Relaxed structures: Fm-3m NbN(100) on Fm-3m LiBr(100)

8 cells of NbN(100) on 5 of LiBr(100), with [010] along [01-3]; the film is strained by −2.3% and −2.3% in the plane and +1.1% along its normal. The learned potential PET-MAD placed the film on the substrate, for up to three pairs of terminations. DFT then relaxed up to 6 Å on each side of the interface, with the rest of the substrate held and the rest of the film rigid, and the same atoms of each slab alone.

The interface (35 Br, 35 Li, 48 N and 48 Nb atoms), relaxed in r2SCAN+rVV10:
166
Lattice="3.8478 7.6956 0 -7.6956 3.8478 0 0 0 44.8" pbc="T T F"
Br -1.922 1.92 6.882
Br -5.77 5.768 6.882
Br -1.922 5.768 6.882
Br 1.925 5.768 6.882
Br -1.922 9.615 6.882
Li -7.694 3.849 7.117
Li -3.846 3.849 7.117
Li 0.002 3.849 7.117
Li -3.846 7.697 7.117
Li 0.002 7.697 7.117
Li -1.912 1.931 9.596
Li -5.76 5.779 9.596
Li -1.912 5.779 9.596
Li 1.936 5.779 9.596
Li -1.912 9.627 9.596
Br -3.846 3.845 9.68
Br 0.002 3.845 9.68
Br -3.846 7.692 9.68
Br 0.002 7.692 9.68
Br -3.846 11.54 9.68
Li 0 0 12.363
Br -1.924 1.924 12.363
Li -3.848 3.848 12.363
Li 0 3.848 12.363
Br -5.772 5.772 12.363
Br -1.924 5.772 12.363
Br 1.924 5.772 12.363
Li -3.848 7.696 12.363
Li 0 7.696 12.363
Br -1.924 9.62 12.363
Br 0 0 15.083
Li -1.924 1.924 15.083
Br -3.848 3.848 15.083
Br 0 3.848 15.083
Li -5.772 5.772 15.083
Li -1.924 5.772 15.083
Li 1.924 5.772 15.083
Br -3.848 7.696 15.083
Br 0 7.696 15.083
Li -1.924 9.62 15.083
Li 0 0 17.804
Br -1.924 1.924 17.804
Li -3.848 3.848 17.804
Li 0 3.848 17.804
Br -5.772 5.772 17.804
Br -1.924 5.772 17.804
Br 1.924 5.772 17.804
Li -3.848 7.696 17.804
Li 0 7.696 17.804
Br -1.924 9.62 17.804
Li -1.981 1.912 20.532
Br -3.855 3.85 20.526
Br -0.001 3.852 20.49
Li -5.774 5.763 20.524
Li 1.903 5.831 20.549
Br -3.845 7.7 20.509
Br 0.012 7.709 20.514
Li -1.873 9.571 20.526
Br -3.845 11.54 20.51
Li -1.873 5.824 20.553
Li 0.006 3.963 23.037
Li -3.752 7.637 23.087
Li 3.817 7.705 23.097
Li -3.924 3.817 23.165
Br -5.817 5.743 23.19
Br -1.968 2.042 23.314
Br -1.868 5.781 23.278
Br 1.997 5.817 23.278
Br -1.934 9.538 23.361
Li 0.109 7.874 23.899
N 0.167 8.015 26.013
N -4.617 3.254 26.159
N -1.732 4.176 26.242
N -2.754 7.101 26.205
N -0.778 1.272 26.254
N 1.097 5.126 26.315
N -5.577 6.139 26.345
N -3.673 9.989 26.258
Nb -2.702 2.257 26.54
Nb -1.741 9.019 26.516
Nb 0.165 3.181 26.632
Nb -6.536 4.214 26.616
Nb -3.653 5.141 26.594
Nb -0.833 6.138 26.554
Nb 2.077 7.046 26.587
Nb -4.639 8.087 26.621
Nb 0.101 8.009 28.441
Nb -4.569 3.254 28.494
Nb -1.829 4.158 28.521
Nb -2.635 7.108 28.509
Nb -3.747 9.922 28.543
Nb -0.727 1.344 28.552
Nb 1.21 5.196 28.583
Nb -5.678 6.075 28.603
N -2.709 2.193 28.696
N 0.151 3.318 28.729
N -6.554 4.105 28.725
N -3.693 5.226 28.713
N -0.77 6.044 28.692
N 2.08 7.162 28.714
N -4.615 7.952 28.723
N -1.762 9.068 28.682
N 0.065 7.97 30.693
N -0.721 1.322 30.829
N -4.535 3.298 30.755
N -1.835 4.106 30.782
N 1.189 5.178 30.848
N -2.628 7.157 30.767
N -3.746 9.954 30.825
N -5.646 6.097 30.867
Nb -2.747 2.137 30.983
Nb 0.116 3.318 30.976
Nb -6.5 4.088 30.976
Nb -3.622 5.249 30.978
Nb -0.831 6.019 30.975
Nb 2.021 7.187 30.973
Nb -4.578 7.969 30.97
Nb -1.721 9.115 30.979
Nb -0.785 1.312 33.101
N -2.709 2.274 33.101
Nb -4.633 3.236 33.101
N 0.177 3.236 33.101
N -6.557 4.198 33.101
Nb -1.747 4.198 33.101
N -3.671 5.16 33.101
Nb 1.139 5.16 33.101
Nb -5.595 6.122 33.101
N -0.785 6.122 33.101
Nb -2.709 7.084 33.101
N 2.101 7.084 33.101
N -4.633 8.046 33.101
Nb 0.177 8.046 33.101
N -1.747 9.008 33.101
Nb -3.671 9.969 33.101
N -0.784 1.309 35.277
N -4.632 3.232 35.277
N -1.746 4.194 35.277
N 1.139 5.156 35.277
N -5.594 6.118 35.277
N -2.708 7.08 35.277
N 0.177 8.042 35.277
N -3.67 9.966 35.277
Nb -2.708 2.271 35.494
Nb 0.178 3.233 35.494
Nb -6.556 4.195 35.494
Nb -3.67 5.157 35.494
Nb -0.784 6.119 35.494
Nb 2.102 7.081 35.494
Nb -4.632 8.043 35.494
Nb -1.746 9.005 35.494
Nb -0.774 1.304 37.426
Nb -4.622 3.228 37.426
Nb -1.736 4.19 37.426
Nb 1.15 5.152 37.426
Nb -5.584 6.114 37.426
Nb -2.698 7.075 37.426
Nb 0.188 8.037 37.426
Nb -3.66 9.961 37.426
N -2.697 2.267 37.724
N 0.189 3.228 37.724
N -6.545 4.19 37.724
N -3.659 5.152 37.724
N -0.773 6.114 37.724
N 2.113 7.076 37.724
N -4.621 8.038 37.724
N -1.735 9 37.724

The strained slab of Fm-3m NbN(100) alone (48 N and 48 Nb atoms), relaxed in r2SCAN+rVV10:
96
Lattice="3.8478 7.6956 0 -7.6956 3.8478 0 0 0 25.6" pbc="T T F"
N -0.702 1.494 7.014
N -4.55 3.418 7.014
N -1.681 4.389 7.014
N 1.222 5.342 7.014
N -5.528 6.313 7.015
N -2.626 7.266 7.014
N 0.243 8.236 7.014
N -3.604 10.16 7.013
Nb -2.616 2.451 7.399
Nb 0.233 3.432 7.399
Nb -6.463 4.375 7.399
Nb -3.614 5.356 7.4
Nb -0.692 6.299 7.399
Nb 2.157 7.279 7.399
Nb -4.539 8.224 7.399
Nb -1.691 9.204 7.399
Nb -0.78 1.535 9.341
Nb -4.628 3.459 9.342
Nb -1.602 4.349 9.341
Nb 1.144 5.383 9.341
Nb -5.45 6.273 9.342
Nb -2.704 7.307 9.341
Nb 0.322 8.197 9.342
Nb -3.526 10.121 9.341
N -2.705 2.496 9.518
N 0.323 3.389 9.518
N -6.553 4.42 9.518
N -3.525 5.313 9.518
N -0.781 6.344 9.518
N 2.247 7.237 9.518
N -4.629 8.268 9.518
N -1.601 9.16 9.518
N -0.788 1.536 11.603
N -4.635 3.462 11.603
N -1.596 4.346 11.603
N 1.136 5.384 11.603
N -5.443 6.272 11.604
N -2.711 7.31 11.603
N 0.329 8.193 11.603
N -3.517 10.119 11.602
Nb -2.72 2.503 11.785
Nb 0.336 3.379 11.785
Nb -6.567 4.427 11.785
Nb -3.51 5.305 11.784
Nb -0.796 6.351 11.785
Nb 2.262 7.226 11.784
Nb -4.642 8.278 11.785
Nb -1.586 9.152 11.785
Nb -0.709 1.502 13.911
N -2.633 2.464 13.911
Nb -4.557 3.426 13.911
N 0.253 3.426 13.911
N -6.481 4.388 13.911
Nb -1.671 4.388 13.911
N -3.595 5.35 13.911
Nb 1.215 5.35 13.911
Nb -5.519 6.311 13.911
N -0.709 6.312 13.911
Nb -2.633 7.274 13.911
N 2.177 7.274 13.911
N -4.557 8.235 13.911
Nb 0.253 8.235 13.911
N -1.671 9.197 13.911
Nb -3.595 10.159 13.911
N -0.708 1.498 16.087
N -4.556 3.422 16.087
N -1.67 4.384 16.087
N 1.215 5.346 16.087
N -5.518 6.308 16.087
N -2.632 7.27 16.087
N 0.254 8.232 16.087
N -3.594 10.156 16.087
Nb -2.632 2.461 16.304
Nb 0.254 3.423 16.304
Nb -6.48 4.385 16.304
Nb -3.594 5.347 16.304
Nb -0.708 6.309 16.304
Nb 2.178 7.271 16.304
Nb -4.556 8.233 16.304
Nb -1.67 9.195 16.304
Nb -0.698 1.494 18.236
Nb -4.545 3.417 18.236
Nb -1.66 4.38 18.236
Nb 1.226 5.341 18.236
Nb -5.507 6.303 18.236
Nb -2.622 7.265 18.236
Nb 0.264 8.227 18.236
Nb -3.584 10.151 18.236
N -2.621 2.456 18.534
N 0.265 3.418 18.534
N -6.469 4.38 18.534
N -3.583 5.342 18.534
N -0.697 6.304 18.534
N 2.189 7.266 18.534
N -4.545 8.228 18.534
N -1.659 9.19 18.534
